Relaxed structures: Cmcm V2B3(010) on I4/m Ta4N5(001)

5 cells of V2B3(010) on 1 of Ta4N5(001), with [201] along [100]; the film is strained by +3.2% and +1.4% in the plane and −0.6% along its normal. The learned potential PET-MAD placed the film on the substrate, for up to three pairs of terminations. DFT then relaxed up to 6 Å on each side of the interface, with the rest of the substrate held and the rest of the film rigid, and the same atoms of each slab alone.

The interface (60 B, 30 N, 24 Ta and 40 V atoms), relaxed in r2SCAN+rVV10:
154
Lattice="6.8486 0 0 0 6.8486 0 0 0 43.2" pbc="T T F"
N 3.422 3.42 7.04
N 4.691 0.669 7.14
N 0.678 2.151 7.142
N 6.179 4.687 7.139
N 2.156 6.17 7.144
Ta 2.643 1.387 7.375
Ta 5.462 2.636 7.376
Ta 1.387 4.203 7.379
Ta 4.207 5.455 7.377
Ta 4.912 0.678 9.344
Ta 0.676 1.928 9.342
Ta 6.168 4.912 9.338
Ta 1.932 6.165 9.342
N 2.786 1.375 9.354
N 5.468 2.788 9.354
N 1.373 4.057 9.356
N 4.059 5.471 9.353
N 6.847 6.844 9.408
N 4.722 0.633 11.492
Ta 2.693 1.48 11.482
N 0.635 2.13 11.492
Ta 5.362 2.692 11.482
N 3.424 3.42 11.508
Ta 1.485 4.155 11.484
N 6.209 4.72 11.491
Ta 4.15 5.36 11.481
N 2.124 6.216 11.492
N 2.799 1.319 13.585
N 5.529 2.798 13.585
N 1.318 4.048 13.586
N 4.048 5.527 13.585
N 6.847 6.848 13.627
Ta 4.904 0.73 13.667
Ta 0.731 1.941 13.666
Ta 6.116 4.905 13.666
Ta 1.942 6.117 13.668
Ta 2.695 1.456 15.708
Ta 5.386 2.694 15.708
N 3.423 3.423 15.741
Ta 1.46 4.153 15.708
Ta 4.152 5.39 15.707
N 4.734 0.631 15.809
N 0.634 2.116 15.807
N 6.212 4.731 15.807
N 2.113 6.215 15.809
N 2.747 1.308 17.841
N 5.536 2.742 17.843
N 1.311 4.104 17.843
N 4.1 5.538 17.841
N 6.848 6.848 17.876
Ta 4.819 0.744 18.007
Ta 0.746 2.033 18.009
Ta 6.101 4.814 18.009
Ta 2.028 6.102 18.007
V 2.742 1.366 19.838
V 5.478 2.748 19.842
V 1.369 4.099 19.842
V 4.106 5.48 19.838
V 6.848 6.848 19.881
B 4.79 0.686 20.436
B 0.688 2.061 20.434
B 6.159 4.786 20.434
B 2.057 6.16 20.436
B 3.424 3.423 20.506
B 1.379 0.688 21.396
B 4.112 2.053 21.403
B 6.848 3.423 21.393
B 2.735 4.794 21.403
B 5.468 6.159 21.396
V 3.424 6.848 22.245
V 6.16 1.369 22.252
V 2.055 2.74 22.268
V 4.792 4.107 22.268
V 0.687 5.478 22.252
B 1.372 0.685 23.114
B 4.112 2.051 23.122
B 6.848 3.423 23.113
B 2.735 4.795 23.122
B 5.475 6.162 23.114
B 4.794 0.681 23.97
B 0.682 2.052 23.969
B 3.424 3.423 23.971
B 6.165 4.795 23.969
B 2.053 6.165 23.97
V 2.739 1.369 24.827
V 5.478 2.739 24.827
V 1.369 4.108 24.827
V 4.109 5.478 24.827
V -0.001 6.848 24.827
B 4.793 0.684 25.687
B 0.683 2.054 25.687
B 3.423 3.424 25.687
B 6.162 4.793 25.687
B 2.053 6.163 25.687
B 1.369 0.684 26.62
B 4.108 2.053 26.62
B 6.848 3.423 26.62
B 2.739 4.793 26.62
B 5.478 6.162 26.62
V 6.163 1.369 27.27
V 2.054 2.738 27.27
V 4.793 4.108 27.27
V 0.684 5.478 27.27
V 3.424 6.847 27.27
V 1.367 0.683 28.916
V 4.107 2.053 28.916
V 6.846 3.423 28.916
V 2.737 4.792 28.916
V 5.476 6.162 28.916
B 6.161 1.367 29.567
B 2.052 2.737 29.567
B 4.791 4.107 29.567
B 0.682 5.477 29.567
B 3.422 6.846 29.567
B 2.738 1.369 30.5
B 5.478 2.738 30.5
B 1.369 4.108 30.5
B 4.108 5.478 30.5
B 6.847 6.847 30.5
V 4.793 0.684 31.361
V 0.683 2.053 31.361
V 3.423 3.423 31.361
V 6.162 4.793 31.361
V 2.053 6.162 31.361
B 2.737 1.369 32.223
B 5.477 2.739 32.223
B 1.367 4.109 32.223
B 4.107 5.478 32.223
B 6.846 6.848 32.223
B 6.162 1.369 33.062
B 2.053 2.739 33.062
B 4.792 4.108 33.062
B 0.683 5.478 33.062
B 3.422 6.848 33.062
V 1.368 0.684 33.898
V 4.108 2.054 33.898
V 6.847 3.423 33.898
V 2.738 4.793 33.898
V 5.478 6.163 33.898
B 6.161 1.369 34.791
B 2.051 2.738 34.791
B 4.791 4.108 34.791
B 0.682 5.478 34.791
B 3.421 6.847 34.791
B 2.736 1.365 35.751
B 5.476 2.735 35.751
B 1.367 4.104 35.751
B 4.106 5.474 35.751
B 6.845 6.844 35.751
V 4.791 0.683 36.247
V 0.682 2.052 36.247
V 3.421 3.422 36.247
V 6.16 4.792 36.247
V 2.051 6.162 36.247

The strained slab of Cmcm V2B3(010) alone (60 B and 40 V atoms), relaxed in r2SCAN+rVV10:
100
Lattice="6.8486 0 0 0 6.8486 0 0 0 30.24" pbc="T T F"
V 0.004 0.003 6.922
V 2.743 1.373 6.922
V 5.483 2.743 6.922
V 1.373 4.112 6.922
V 4.113 5.482 6.922
B 4.798 0.688 7.483
B 0.689 2.058 7.483
B 3.428 3.428 7.483
B 6.168 4.797 7.483
B 2.058 6.167 7.483
B 1.373 0.688 8.397
B 4.113 2.058 8.397
B 0.004 3.428 8.397
B 2.743 4.798 8.397
B 5.483 6.167 8.397
V 3.428 0.003 9.291
V 6.167 1.373 9.291
V 2.058 2.743 9.291
V 4.798 4.113 9.291
V 0.689 5.482 9.291
B 1.373 0.688 10.142
B 4.113 2.058 10.142
B 0.004 3.428 10.142
B 2.743 4.798 10.142
B 5.483 6.167 10.142
B 4.798 0.688 10.993
B 0.689 2.058 10.993
B 3.428 3.428 10.993
B 6.168 4.798 10.993
B 2.058 6.167 10.993
V 0.004 0.004 11.851
V 2.743 1.373 11.851
V 5.483 2.743 11.851
V 1.374 4.113 11.851
V 4.113 5.482 11.851
B 4.797 0.689 12.711
B 0.688 2.058 12.711
B 3.428 3.428 12.711
B 6.167 4.798 12.711
B 2.058 6.168 12.711
B 1.373 0.688 13.645
B 4.113 2.058 13.645
B 0.004 3.427 13.645
B 2.743 4.797 13.645
B 5.482 6.167 13.645
V 3.428 0.003 14.295
V 6.167 1.373 14.295
V 2.058 2.743 14.295
V 4.798 4.112 14.295
V 0.689 5.482 14.295
V 1.372 0.688 15.94
V 4.111 2.057 15.94
V 0.002 3.427 15.94
V 2.742 4.797 15.94
V 5.481 6.167 15.94
B 3.426 0.002 16.591
B 6.165 1.372 16.591
B 2.056 2.741 16.591
B 4.796 4.111 16.591
B 0.687 5.481 16.591
B 0.003 0.003 17.524
B 2.743 1.373 17.524
B 5.482 2.743 17.524
B 1.373 4.112 17.524
B 4.112 5.482 17.524
V 4.797 0.688 18.385
V 0.688 2.058 18.385
V 3.427 3.428 18.385
V 6.167 4.797 18.385
V 2.058 6.167 18.385
B 0.002 0.004 19.247
B 2.742 1.373 19.247
B 5.481 2.743 19.247
B 1.372 4.113 19.247
B 4.112 5.483 19.247
B 3.427 0.004 20.087
B 6.166 1.373 20.087
B 2.057 2.743 20.087
B 4.796 4.113 20.087
B 0.687 5.482 20.087
V 1.373 0.688 20.922
V 4.112 2.058 20.922
V 0.003 3.428 20.922
V 2.743 4.798 20.922
V 5.482 6.167 20.922
B 3.426 0.003 21.816
B 6.165 1.373 21.816
B 2.056 2.743 21.816
B 4.795 4.112 21.816
B 0.686 5.482 21.816
B 0.001 0 22.775
B 2.741 1.369 22.775
B 5.48 2.739 22.775
B 1.371 4.109 22.775
B 4.11 5.479 22.775
V 4.795 0.687 23.271
V 0.686 2.057 23.271
V 3.426 3.426 23.271
V 6.165 4.796 23.271
V 2.056 6.166 23.271
